Relaxed structures: Ca2Y3S6

One point defect at a time was put into Ca2Y3S6: Ca vacancy; Ca-on-Y antisite (site 1 of 2); Xe interstitial. The perfect cell has 33 atoms. Its lattice was held, and the atoms relaxed.

A neutral Ca vacancy in Ca2Y3S6 (C2/m), 33-atom cell, relaxed in r2SCAN:
32
Lattice="-1.1504 -5.9075 -6.5357 -1.1504 5.9075 -6.5357 9.0949 0 -6.5314" pbc="T T T"
Y 5.662 -0.017 -16.336
S 6.775 -1.998 -14.788
S 3.44 0.019 -14.773
S 6.766 2.005 -14.79
Ca 4.451 -2.021 -13.062
Ca 4.525 1.981 -13.044
S -1.211 0.019 -11.367
S 5.708 -3.903 -11.345
S 2.327 -1.954 -11.286
S 5.608 -0.017 -11.348
S 2.275 2.019 -11.332
S 5.699 3.91 -11.348
Y 3.368 -3.971 -9.858
Y 0.014 -1.958 -9.884
Y 6.812 -1.931 -9.8
Y 6.812 1.938 -9.8
Y 3.382 0.025 -9.725
Y 0.011 1.936 -9.746
Y 3.365 3.95 -9.721
S 1.104 -3.889 -8.273
S 1.111 -0.049 -8.299
S 8.016 -0.017 -8.251
S 4.57 2.002 -8.289
S 1.052 3.953 -8.318
S 4.525 -2.03 -8.248
Ca -1.146 -3.926 -6.56
Ca 2.265 -1.889 -6.534
Ca -1.072 3.886 -6.542
S 0.005 -2.03 -4.821
S 3.419 -0.049 -4.769
S -0.04 2.002 -4.78
Y 1.147 0.025 -3.343

A neutral Ca vacancy in Ca2Y3S6 (C2/m), 33-atom cell, relaxed in PBEsol:
32
Lattice="-1.1349 -5.8331 -6.4594 -1.1349 5.8331 -6.4594 8.9787 0 -6.4562" pbc="T T T"
Y 5.591 -0.016 -16.146
S 6.696 -1.964 -14.606
S 3.387 0.019 -14.593
S 6.686 1.97 -14.608
Ca 4.4 -1.992 -12.912
Ca 4.468 1.955 -12.894
S 5.631 -3.863 -11.224
S 2.287 -1.929 -11.17
S -1.184 0.019 -11.242
S 5.547 -0.017 -11.228
S 2.24 1.984 -11.213
S 5.621 3.869 -11.226
Y 0.012 -1.935 -9.761
Y 3.327 -3.918 -9.741
Y 6.726 -1.911 -9.686
Y 6.726 1.916 -9.686
Y 3.338 0.023 -9.617
Y 0.011 1.915 -9.635
Y 3.326 3.898 -9.615
S 1.097 -3.849 -8.164
S 1.093 -0.041 -8.187
S 4.508 1.969 -8.18
S 1.051 3.904 -8.206
S 4.472 -1.995 -8.145
S 7.905 -0.017 -8.145
Ca -1.131 -3.878 -6.482
Ca 2.236 -1.871 -6.458
Ca -1.062 3.841 -6.464
S 0 -1.995 -4.772
S 3.38 -0.041 -4.73
S -0.036 1.969 -4.737
Y 1.135 0.023 -3.299

A neutral Ca-on-Y antisite (site 1 of 2) in Ca2Y3S6 (C2/m), 33-atom cell, relaxed in r2SCAN:
{"group": "C2/m", "cell": {"a": 13.272, "b": 11.815, "c": 11.197, "beta": 115.7}, "sites": [["Ca", "2c", 0, 0, 0.5], ["Ca", "4g", 0, 0.3322, 0], ["Ca", "8j", 0.1654, 0.1664, 0.3338], ["S", "4i", 0.0043, 0, 0.7496], ["S", "4i", 0.1637, 0.5, 0.5886], ["S", "4i", 0.1692, 0.5, 0.0787], ["S", "8j", 0.0073, 0.3307, 0.7512], ["S", "8j", 0.1616, 0.1743, 0.5841], ["S", "8j", 0.1739, 0.1699, 0.0837], ["Y", "4h", 0, 0.3358, 0.5], ["Y", "4i", 0.1671, 0.5, 0.8339], ["Y", "8j", 0.1663, 0.1633, 0.8319]]}

A neutral Ca-on-Y antisite (site 1 of 2) in Ca2Y3S6 (C2/m), 33-atom cell, relaxed in PBEsol:
{"group": "C2/m", "cell": {"a": 13.117, "b": 11.666, "c": 11.059, "beta": 115.75}, "sites": [["Ca", "2c", 0, 0, 0.5], ["Ca", "4g", 0, 0.3323, 0], ["Ca", "8j", 0.1654, 0.1664, 0.3337], ["S", "4i", 0.0042, 0, 0.7508], ["S", "4i", 0.1639, 0.5, 0.5875], ["S", "4i", 0.1691, 0.5, 0.0799], ["S", "8j", 0.0064, 0.3316, 0.7508], ["S", "8j", 0.1624, 0.1733, 0.5844], ["S", "8j", 0.1729, 0.169, 0.0833], ["Y", "4h", 0, 0.3355, 0.5], ["Y", "4i", 0.1672, 0.5, 0.8339], ["Y", "8j", 0.1664, 0.1637, 0.832]]}

A neutral Xe interstitial in Ca2Y3S6 (C2/m), 33-atom cell, relaxed in r2SCAN:
{"group": "C2/m", "cell": {"a": 13.272, "b": 11.815, "c": 11.197, "beta": 115.7}, "sites": [["Ca", "4g", 0, 0.334, 0], ["Ca", "8j", 0.1712, 0.1696, 0.3374], ["S", "4i", 0.0065, 0, 0.2754], ["S", "4i", 0.1628, 0.5, 0.5874], ["S", "4i", 0.1718, 0.5, 0.079], ["S", "8j", 0.0029, 0.3302, 0.7496], ["S", "8j", 0.1589, 0.1697, 0.5835], ["S", "8j", 0.189, 0.1828, 0.0945], ["Xe", "2a", 0, 0, 0], ["Y", "2c", 0, 0, 0.5], ["Y", "4h", 0, 0.3359, 0.5], ["Y", "4i", 0.1625, 0.5, 0.8313], ["Y", "8j", 0.1593, 0.1592, 0.8317]]}

A neutral Xe interstitial in Ca2Y3S6 (C2/m), 33-atom cell, relaxed in PBEsol:
{"group": "C2/m", "cell": {"a": 13.117, "b": 11.666, "c": 11.059, "beta": 115.75}, "sites": [["Ca", "4g", 0, 0.334, 0], ["Ca", "8j", 0.1715, 0.1697, 0.3377], ["S", "4i", 0.0082, 0, 0.2752], ["S", "4i", 0.1627, 0.5, 0.586], ["S", "4i", 0.172, 0.5, 0.0803], ["S", "8j", 0.0018, 0.3313, 0.749], ["S", "8j", 0.1597, 0.1687, 0.5844], ["S", "8j", 0.1887, 0.1826, 0.0947], ["Xe", "2a", 0, 0, 0], ["Y", "2c", 0, 0, 0.5], ["Y", "4h", 0, 0.3354, 0.5], ["Y", "4i", 0.1628, 0.5, 0.8313], ["Y", "8j", 0.1582, 0.159, 0.8317]]}
